Relaxed structures from a DFT study of Sn on Ga's site at the threading screw (c-type) dislocation in GaN (P63mc)

They can include metastable forms and reference structures, such as a clean host or a free molecule. Learned potentials proposed many of the starting structures, and made any amorphous part.

The defect in the dipole's cell (Ga335N336Sn, charge +1), relaxed in r2SCAN:
672
Lattice="17.5781 -19.2567 2.5678 20.6375 19.2567 -2.5087 0 0 10.3674" pbc="T T T"
N 15.376 13.297 -1.385
N 16.968 10.531 -1.339
N 23.313 10.564 -1.305
N 24.896 13.329 -1.294
N 20.139 10.552 -1.244
N 18.545 13.313 -1.188
N 21.722 13.324 -1.161
N 23.294 16.093 -0.992
Ga 13.748 8.688 -0.918
Ga 26.521 8.731 -0.888
N 20.12 16.083 -0.946
Ga 15.348 11.434 -0.796
Ga 15.343 5.943 -0.66
Ga 24.918 5.993 -0.676
Ga 16.943 8.694 -0.684
Ga 23.329 8.729 -0.668
Ga 24.927 11.477 -0.734
Ga 20.136 8.715 -0.598
Ga 18.539 11.455 -0.618
Ga 21.734 11.469 -0.598
Ga 16.942 14.204 -0.567
Ga 18.541 5.959 -0.51
Ga 21.731 5.978 -0.512
Ga 20.133 14.211 -0.458
Ga 23.325 14.221 -0.51
N 4.251 3.242 -0.253
Ga 16.951 3.209 -0.328
Ga 20.14 3.224 -0.277
Ga 23.319 3.247 -0.341
Ga 18.534 16.961 -0.236
Ga 21.713 16.966 -0.224
Ga 12.197 0.458 0.017
Ga 15.383 0.464 -0.01
Ga 18.565 0.469 0.004
Ga 21.732 0.484 0.016
Ga 24.869 0.52 -0.002
N 32.812 3.213 0.006
N 7.496 3.229 0.055
N 9.264 0.387 0.231
Ga 2.637 2.29 0.23
Ga 5.83 2.286 0.35
Ga 23.379 -2.262 0.387
Ga 34.469 2.278 0.389
N 28.261 -3.166 0.487
Ga 13.825 -2.285 0.479
N 9.053 5.948 0.499
N 31.229 5.965 0.477
Ga 26.557 -2.23 0.627
Ga 31.255 2.274 0.667
N 29.577 3.212 0.652
N 10.619 8.701 0.694
N 29.656 8.73 0.735
Ga 24.976 -5.017 0.787
N 8.947 -3.146 0.773
N 10.74 3.212 0.804
N 7.43 -5.925 0.916
Ga 12.243 -5.023 0.905
Ga 10.634 -2.245 0.935
Ga 9.051 2.382 0.869
Ga 7.393 5.029 0.87
Ga 32.874 5.027 0.853
N 28.063 5.966 0.932
N 12.221 5.942 0.969
N 13.792 8.694 1.038
Ga 10.65 -7.769 1.139
Ga 26.563 -7.787 1.082
Ga 8.983 7.774 1.147
N 26.485 8.732 1.067
Ga 28.144 -5 1.193
N 15.392 11.434 1.154
N 24.899 11.497 1.221
N 5.814 -3.164 1.312
N 31.367 -3.168 1.252
N 26.491 3.179 1.345
Ga 29.711 5.03 1.317
N 15.371 5.917 1.296
N 24.901 5.958 1.279
N 16.965 8.683 1.27
N 23.313 8.722 1.286
N 18.553 11.463 1.335
Ga 29.734 -7.803 1.447
Ga 9.063 -4.984 1.36
N 13.8 3.134 1.435
Ga 10.582 5.019 1.388
N 18.551 5.931 1.445
N 21.729 5.948 1.442
N 20.138 8.706 1.355
N 21.725 11.48 1.356
N 16.978 14.224 1.384
N 23.309 14.253 1.444
Ga 7.478 -7.769 1.496
N 34.521 -3.169 1.525
Ga 12.162 7.78 1.535
Ga 28.115 7.807 1.545
N 20.139 14.236 1.495
Ga 29.691 -2.175 1.586
N 16.971 3.163 1.629
N 23.33 3.185 1.616
Ga 13.755 10.527 1.646
Ga 31.323 -5.081 1.736
N 7.163 -0.372 1.659
N 28.237 0.371 1.736
N 20.152 3.178 1.678
Ga 26.524 10.567 1.714
N 18.553 16.995 1.716
N 21.716 17.003 1.729
Ga 5.878 -5.031 1.782
N 4.165 -0.391 1.803
Ga 26.526 5.063 1.818
Ga 15.347 7.775 1.838
Ga 24.93 7.814 1.847
Ga 15.383 13.241 1.843
Ga 7.399 -2.253 1.885
N 1.024 -0.409 1.853
N 32.878 -0.368 1.883
N 36.069 -0.409 1.925
N 15.413 0.392 1.945
Ga 28.121 2.31 1.854
Ga 13.751 5.022 1.865
Ga 16.956 10.517 1.891
Ga 23.336 10.56 1.925
Ga 24.932 13.318 1.934
N 12.25 0.287 1.972
N 18.587 0.417 1.96
N 21.773 0.425 1.973
N 24.973 0.417 1.961
Ga 18.547 7.785 1.995
Ga 21.739 7.804 2
Ga 20.144 10.544 1.987
Ga 18.551 13.282 2.042
N 29.523 -0.268 2.074
Ga 12.23 2.215 2.05
Ga 16.949 5.037 2.095
Ga 23.335 5.062 2.084
Ga 21.739 13.301 2.068
N 18.613 -16.02 2.249
Ga 4.254 -2.279 2.186
Ga 32.939 -2.271 2.192
N 2.621 2.352 2.186
Ga 20.144 5.049 2.162
Ga 23.328 16.057 2.235
N 15.403 -16.024 2.305
N 17.017 -2.338 2.276
N 20.209 -2.326 2.261
N 23.414 -2.321 2.345
Ga 8.806 0.342 2.306
Ga 15.38 2.284 2.315
Ga 24.934 2.319 2.287
N 34.448 2.35 2.347
N 5.806 2.38 2.299
Ga 20.138 16.041 2.281
N 13.836 -2.363 2.43
Ga 18.561 2.298 2.396
Ga 21.748 2.309 2.397
N 17.004 -13.287 2.501
N 20.214 -13.283 2.508
N 18.614 -5.072 2.483
N 21.813 -5.062 2.533
N 18.61 -10.548 2.604
N 17.011 -7.813 2.627
N 20.214 -7.806 2.615
N 15.419 -5.082 2.581
N 26.65 -2.335 2.603
Ga 2.606 0.464 2.588
Ga 5.719 0.474 2.581
N 31.236 2.428 2.646
N 13.791 -13.291 2.654
N 23.427 -13.289 2.688
N 15.403 -10.553 2.682
N 21.817 -10.545 2.681
N 25.011 -5.048 2.742
Ga 13.845 -0.462 2.749
Ga 17.003 -0.455 2.698
Ga 20.179 -0.446 2.702
Ga 23.364 -0.43 2.734
Ga 34.497 0.457 2.695
Ga 37.664 0.457 2.668
Ga 31.361 0.554 2.7
Ga 17.022 -16.969 2.802
N 13.812 -7.817 2.792
N 23.415 -7.799 2.754
Ga 26.566 -0.42 2.761
N 8.965 2.269 2.825
N 7.422 5.059 2.823
N 32.849 5.081 2.808
N 25.017 -10.551 2.914
N 12.199 -10.539 2.908
N 12.232 -5.092 2.857
N 10.679 -2.423 2.894
N 26.602 -7.798 3.037
Ga 18.614 -3.202 2.976
Ga 21.799 -3.19 3.015
Ga 4.205 3.213 2.973
Ga 15.422 -14.22 3.125
Ga 18.61 -14.218 3.058
Ga 21.795 -14.219 3.144
N 10.609 -7.772 3.096
Ga 15.443 -3.212 3.064
Ga 10.717 -0.537 3.104
N 9.029 7.763 3.105
Ga 17.018 -11.468 3.235
Ga 20.203 -11.464 3.237
Ga 17.027 -5.962 3.201
Ga 20.207 -5.952 3.181
N 28.202 -5.06 3.151
Ga 24.996 -3.166 3.191
Ga 32.88 3.207 3.231
Ga 15.43 -8.719 3.339
Ga 18.614 -8.712 3.254
Ga 21.796 -8.707 3.321
Ga 23.388 -5.943 3.311
N 9.01 -4.992 3.32
Ga 7.378 3.177 3.268
N 10.627 4.969 3.349
N 29.632 5.038 3.277
Ga 13.828 -11.467 3.386
Ga 23.384 -11.469 3.4
N 29.784 -7.802 3.402
Ga 13.853 -5.975 3.381
Ga 12.302 -3.242 3.361
Ga 24.971 -8.714 3.537
N 7.433 -7.755 3.453
N 29.923 -2.473 3.513
N 12.203 7.749 3.493
N 28.068 7.798 3.501
Ga 12.239 -8.704 3.568
Ga 26.551 -5.954 3.607
N 13.789 10.524 3.602
Ga 10.651 -11.464 3.681
Ga 10.655 -5.934 3.723
N 31.412 -5.096 3.666
N 5.845 -4.98 3.74
Ga 28.18 -3.236 3.723
Ga 8.978 5.92 3.723
Ga 31.291 5.951 3.703
N 26.488 10.565 3.669
N 7.429 -2.172 3.844
N 27.954 2.262 3.806
N 13.796 4.983 3.823
N 26.461 5.047 3.772
N 15.377 7.76 3.793
N 24.896 7.805 3.801
N 16.969 10.529 3.844
N 15.387 13.29 3.793
Ga 9.064 -8.693 3.899
Ga 28.144 -8.722 3.868
Ga 29.623 3.225 3.893
N 18.555 7.776 3.948
Ga 10.568 8.688 3.92
N 20.14 10.551 3.94
N 23.313 10.563 3.879
N 24.896 13.329 3.89
Ga 29.733 -5.982 4.042
Ga 9.08 -3.166 3.977
N 12.242 2.174 3.995
Ga 10.565 3.133 3.996
N 16.967 5.01 4.049
N 23.305 5.04 4.037
N 21.726 7.795 3.953
Ga 29.703 8.723 3.962
N 18.548 13.311 3.998
N 21.723 13.323 4.023
Ga 7.479 -5.93 4.144
N 32.991 -2.267 4.127
N 4.256 -2.232 4.141
N 20.14 5.026 4.114
Ga 29.726 -0.686 4.156
N 24.871 2.285 4.238
Ga 12.152 5.924 4.196
Ga 28.104 5.98 4.161
N 20.123 16.082 4.237
N 23.296 16.093 4.192
N 15.383 2.244 4.268
N 18.558 2.263 4.349
N 21.727 2.275 4.35
Ga 13.748 8.687 4.265
Ga 26.521 8.732 4.295
Ga 31.392 -3.304 4.41
Ga 15.349 11.435 4.381
Ga 5.899 -3.176 4.537
N 2.646 0.503 4.54
N 5.849 0.535 4.513
Ga 15.343 5.942 4.523
Ga 24.918 5.992 4.508
Ga 16.943 8.693 4.498
Ga 23.329 8.729 4.516
Ga 24.927 11.477 4.45
N 34.503 0.489 4.645
N 37.676 0.493 4.622
Ga 26.496 3.265 4.572
Ga 20.136 8.714 4.585
Ga 18.54 11.453 4.565
Ga 21.734 11.469 4.586
Ga 16.941 14.2 4.613
Ga 34.541 -3.236 4.747
N 13.777 -0.511 4.705
N 16.977 -0.492 4.652
N 20.158 -0.483 4.656
N 23.313 -0.477 4.686
N 26.399 -0.473 4.72
N 31.31 0.414 4.651
Ga 13.742 3.195 4.657
Ga 18.541 5.959 4.674
Ga 21.731 5.978 4.672
Ga 20.134 14.21 4.724
Ga 23.326 14.221 4.673
N 17.008 -16.915 4.759
Ga 23.319 3.247 4.843
N 18.6 -3.228 4.931
Ga 7.508 -0.404 4.898
Ga 27.997 0.531 4.93
N 4.25 3.241 4.93
Ga 16.951 3.209 4.855
Ga 20.14 3.224 4.906
Ga 18.537 16.959 4.945
N 18.605 -14.173 5.012
N 15.393 -3.234 5.02
N 21.805 -3.222 4.971
Ga 4.261 -0.449 5.037
Ga 21.715 16.966 4.958
N 15.406 -14.177 5.08
N 21.802 -14.166 5.097
N 20.213 -5.964 5.135
Ga 1.063 -0.459 5.082
Ga 32.902 -0.483 5.078
Ga 36.095 -0.471 5.15
N 10.464 -0.407 5.084
N 17.007 -11.441 5.189
N 20.21 -11.437 5.19
N 18.611 -8.703 5.207
N 17.006 -5.968 5.155
N 25.015 -3.215 5.152
Ga 12.197 0.458 5.201
Ga 15.383 0.464 5.173
Ga 18.565 0.469 5.188
Ga 21.732 0.484 5.199
Ga 24.871 0.521 5.18
N 7.496 3.228 5.239
N 32.813 3.214 5.191
N 13.805 -11.442 5.341
N 15.405 -8.705 5.293
N 21.816 -8.704 5.275
N 13.796 -5.964 5.337
N 23.42 -5.962 5.267
N 12.167 -3.207 5.324
N 23.411 -11.449 5.354
N 9.264 0.387 5.415
Ga 2.636 2.29 5.413
Ga 15.425 -16.052 5.533
Ga 18.607 -16.047 5.477
N 12.199 -8.702 5.524
N 25.015 -8.718 5.494
Ga 17.006 -2.286 5.505
Ga 20.191 -2.279 5.488
Ga 5.829 2.285 5.534
N 10.607 -11.462 5.638
N 26.617 -5.958 5.567
Ga 23.375 -2.262 5.568
Ga 34.466 2.272 5.571
Ga 17.015 -13.298 5.73
Ga 20.197 -13.294 5.737
N 10.59 -5.935 5.683
Ga 18.61 -5.035 5.713
N 28.234 -3.174 5.679
Ga 13.824 -2.285 5.662
N 9.051 5.945 5.683
N 31.23 5.965 5.661
Ga 18.609 -10.543 5.834
N 28.193 -8.734 5.825
Ga 20.204 -7.787 5.845
Ga 15.425 -5.039 5.812
Ga 21.795 -5.029 5.762
Ga 26.546 -2.23 5.803
Ga 31.257 2.257 5.84
N 29.582 3.211 5.837
Ga 13.835 -13.296 5.881
Ga 23.377 -13.303 5.915
Ga 15.425 -10.545 5.912
Ga 21.793 -10.543 5.911
N 9.02 -8.699 5.855
Ga 17.018 -7.791 5.858
N 10.616 8.693 5.877
N 29.656 8.73 5.918
Ga 13.833 -7.79 6.023
Ga 23.388 -7.787 5.983
N 29.775 -5.967 5.994
Ga 24.973 -5.018 5.968
N 8.947 -3.146 5.956
N 10.739 3.21 5.987
Ga 32.873 5.025 6.036
Ga 24.976 -10.557 6.142
Ga 12.239 -10.542 6.136
N 7.43 -5.925 6.1
Ga 12.243 -5.023 6.089
Ga 10.634 -2.245 6.118
Ga 9.051 2.381 6.052
Ga 7.392 5.027 6.053
N 28.064 5.966 6.116
N 12.221 5.939 6.152
N 13.791 8.687 6.221
Ga 10.65 -7.769 6.322
Ga 26.561 -7.79 6.263
Ga 8.98 7.769 6.332
N 26.485 8.732 6.251
N 15.395 11.414 6.336
Ga 28.136 -5.008 6.375
N 31.373 -3.172 6.359
N 24.899 11.497 6.405
Ga 9.064 -4.984 6.543
N 5.815 -3.164 6.496
N 26.491 3.179 6.528
Ga 29.713 5.028 6.5
N 15.372 5.915 6.48
N 24.901 5.958 6.462
N 16.966 8.676 6.452
N 20.138 8.706 6.539
N 23.313 8.722 6.47
N 18.552 11.462 6.519
N 21.725 11.48 6.539
Ga 29.73 -7.812 6.627
N 13.8 3.133 6.619
Ga 10.581 5.018 6.571
N 18.552 5.929 6.628
N 21.729 5.948 6.626
N 16.969 14.222 6.572
N 23.309 14.253 6.628
Ga 7.478 -7.769 6.679
N 34.536 -3.178 6.704
Ga 29.707 -2.183 6.67
Ga 12.16 7.776 6.718
Ga 28.115 7.806 6.728
N 20.138 14.237 6.678
Ga 31.32 -5.07 6.818
N 7.163 -0.372 6.843
N 16.971 3.162 6.812
N 23.33 3.185 6.799
Ga 13.753 10.516 6.831
N 28.24 0.373 6.91
N 20.152 3.177 6.862
Ga 26.524 10.567 6.898
N 18.564 16.998 6.899
N 21.72 17.004 6.913
Ga 5.878 -5.031 6.966
N 1.025 -0.409 7.037
N 4.165 -0.391 6.987
Ga 28.123 2.31 7.032
Ga 13.75 5.02 7.049
Ga 26.527 5.063 7.001
Ga 15.347 7.771 7.022
Ga 24.93 7.814 7.031
Ga 15.398 13.201 7.035
Ga 7.399 -2.253 7.069
N 32.887 -0.369 7.051
N 36.071 -0.412 7.109
N 15.413 0.392 7.129
N 18.587 0.417 7.143
N 24.972 0.417 7.144
Ga 16.962 10.505 7.076
Ga 23.336 10.56 7.109
Ga 24.932 13.318 7.118
N 29.529 -0.266 7.231
N 12.25 0.287 7.156
N 21.772 0.426 7.156
Ga 12.229 2.215 7.234
Ga 18.548 7.782 7.18
Ga 21.739 7.804 7.184
Ga 20.145 10.543 7.171
Ga 18.553 13.279 7.225
Ga 32.94 -2.277 7.287
Ga 16.95 5.036 7.279
Ga 20.145 5.048 7.346
Ga 23.336 5.062 7.268
Ga 21.739 13.3 7.252
N 18.612 -16.021 7.433
Ga 4.254 -2.279 7.369
N 20.207 -2.326 7.445
N 2.621 2.352 7.369
Ga 23.33 16.057 7.419
N 15.401 -16.026 7.49
N 17.016 -2.338 7.46
N 23.406 -2.32 7.527
Ga 8.806 0.342 7.49
Ga 15.38 2.284 7.498
Ga 24.934 2.32 7.47
N 34.448 2.346 7.53
N 5.806 2.38 7.483
Ga 20.146 16.04 7.466
N 13.836 -2.364 7.614
Ga 18.562 2.297 7.579
Ga 21.748 2.309 7.581
N 17.003 -13.288 7.685
N 20.213 -13.283 7.691
N 18.613 -5.072 7.666
N 21.811 -5.062 7.717
N 13.791 -13.291 7.838
N 18.609 -10.548 7.787
N 17.011 -7.814 7.811
N 20.213 -7.807 7.798
N 15.418 -5.082 7.765
N 26.627 -2.332 7.785
Ga 2.607 0.464 7.771
Ga 5.719 0.474 7.765
N 31.238 2.42 7.828
N 23.426 -13.29 7.872
N 15.403 -10.553 7.866
N 21.816 -10.546 7.865
N 23.413 -7.8 7.938
N 25.007 -5.048 7.925
Ga 13.845 -0.462 7.933
Ga 17.003 -0.455 7.881
Ga 20.178 -0.446 7.886
Ga 23.363 -0.429 7.917
Ga 26.565 -0.415 7.944
Ga 31.379 0.547 7.871
Ga 34.496 0.451 7.874
Ga 37.665 0.457 7.851
Ga 17.021 -16.97 7.985
N 13.812 -7.817 7.976
N 12.232 -5.092 8.041
N 8.965 2.269 8.009
N 7.422 5.059 8.007
N 32.849 5.08 7.992
N 25.016 -10.553 8.098
N 12.199 -10.539 8.092
N 10.679 -2.423 8.078
Ga 18.61 -14.219 8.241
N 26.599 -7.802 8.22
Ga 15.442 -3.212 8.248
Ga 18.613 -3.203 8.16
Ga 21.795 -3.19 8.199
Ga 4.205 3.214 8.157
Ga 15.421 -14.222 8.309
Ga 21.794 -14.22 8.328
N 10.609 -7.772 8.28
N 28.191 -5.063 8.336
Ga 10.717 -0.537 8.287
N 9.03 7.765 8.289
Ga 17.017 -11.469 8.419
Ga 20.202 -11.465 8.421
Ga 18.613 -8.712 8.438
Ga 17.026 -5.962 8.385
Ga 20.206 -5.952 8.364
Ga 24.98 -3.166 8.376
Ga 32.879 3.204 8.411
Ga 15.43 -8.719 8.523
Ga 21.795 -8.708 8.505
Ga 23.384 -5.944 8.494
N 9.01 -4.992 8.504
Ga 12.302 -3.242 8.545
Ga 7.379 3.178 8.452
N 10.627 4.969 8.533
N 29.633 5.035 8.461
Ga 13.828 -11.467 8.57
Ga 23.382 -11.47 8.584
N 7.433 -7.755 8.637
N 29.775 -7.826 8.584
Ga 13.853 -5.975 8.564
N 29.835 -2.446 8.62
Ga 24.968 -8.717 8.721
N 12.203 7.75 8.676
N 28.068 7.798 8.685
Ga 12.239 -8.704 8.752
Ga 26.54 -5.96 8.792
N 31.408 -5.197 8.777
N 13.789 10.526 8.786
Ga 10.651 -11.464 8.864
Ga 10.655 -5.934 8.907
N 5.845 -4.98 8.924
Ga 28.113 -3.231 8.881
Ga 8.978 5.921 8.908
Ga 31.291 5.95 8.886
N 26.488 10.565 8.853
N 7.43 -2.171 9.028
N 27.95 2.264 8.987
N 13.796 4.983 9.007
N 26.46 5.048 8.956
N 15.377 7.761 8.977
N 24.895 7.805 8.985
Ga 9.064 -8.693 9.083
Ga 28.134 -8.735 9.053
Ga 29.624 3.22 9.073
N 18.555 7.777 9.132
N 21.725 7.795 9.137
Ga 10.569 8.691 9.106
Ga 29.703 8.723 9.145
Ga 29.702 -6.021 9.216
Ga 9.081 -3.166 9.161
N 12.242 2.174 9.179
Ga 10.565 3.133 9.18
N 16.967 5.01 9.233
N 23.305 5.04 9.221
Ga 7.479 -5.93 9.327
N 4.257 -2.232 9.325
N 33.049 -2.233 9.268
Ga 29.69 -0.651 9.289
N 20.14 5.026 9.298
Ga 28.104 5.979 9.344
N 24.871 2.285 9.421
Ga 12.152 5.925 9.38
N 15.383 2.244 9.452
N 18.558 2.263 9.533
N 21.727 2.275 9.534
Sn 31.361 -3.326 9.586
Ga 5.9 -3.176 9.721
N 2.647 0.503 9.724
N 5.85 0.536 9.697
N 16.977 -0.492 9.836
N 20.158 -0.483 9.84
N 31.303 0.385 9.822
N 34.507 0.493 9.83
N 37.678 0.495 9.805
Ga 13.742 3.195 9.841
Ga 26.495 3.267 9.755
N 17.008 -16.916 9.942
Ga 34.57 -3.237 9.94
N 13.777 -0.511 9.889
N 23.313 -0.478 9.869
N 26.398 -0.474 9.905
N 18.601 -3.228 10.115
Ga 7.508 -0.404 10.082
Ga 27.985 0.54 10.126
N 18.606 -14.173 10.196
N 15.393 -3.234 10.204
N 21.808 -3.222 10.155
Ga 4.262 -0.449 10.221
N 15.406 -14.178 10.264
N 21.802 -14.166 10.281
N 17.007 -5.968 10.339
N 20.214 -5.963 10.319
N 25.023 -3.215 10.338
Ga 1.064 -0.459 10.266
Ga 32.911 -0.456 10.288
Ga 36.099 -0.467 10.336
N 10.464 -0.407 10.268
N 17.007 -11.441 10.372
N 20.21 -11.437 10.374
N 18.611 -8.703 10.391
N 13.805 -11.442 10.525
N 23.412 -11.448 10.538
N 15.405 -8.705 10.477
N 21.817 -8.703 10.459
N 13.796 -5.964 10.521
N 23.423 -5.962 10.451
N 12.167 -3.207 10.508
Ga 15.424 -16.053 10.715
Ga 18.607 -16.047 10.661
N 12.199 -8.702 10.708
N 25.017 -8.717 10.677
Ga 17.006 -2.286 10.689
Ga 20.193 -2.279 10.673
N 10.607 -11.463 10.821
N 26.623 -5.955 10.752
Ga 17.015 -13.299 10.914
Ga 20.197 -13.294 10.921
N 10.59 -5.935 10.866
Ga 18.61 -5.035 10.896
Ga 21.796 -5.029 10.946
Ga 18.609 -10.543 11.018
N 9.02 -8.699 11.039
N 28.196 -8.729 11.01
Ga 17.019 -7.791 11.042
Ga 20.204 -7.787 11.029
Ga 15.426 -5.039 10.995
Ga 13.835 -13.297 11.064
Ga 23.378 -13.302 11.098
Ga 15.425 -10.545 11.095
Ga 21.793 -10.542 11.095
Ga 13.833 -7.79 11.206
Ga 23.389 -7.786 11.167
N 29.793 -5.95 11.174
Ga 24.977 -10.556 11.326
Ga 12.239 -10.543 11.319
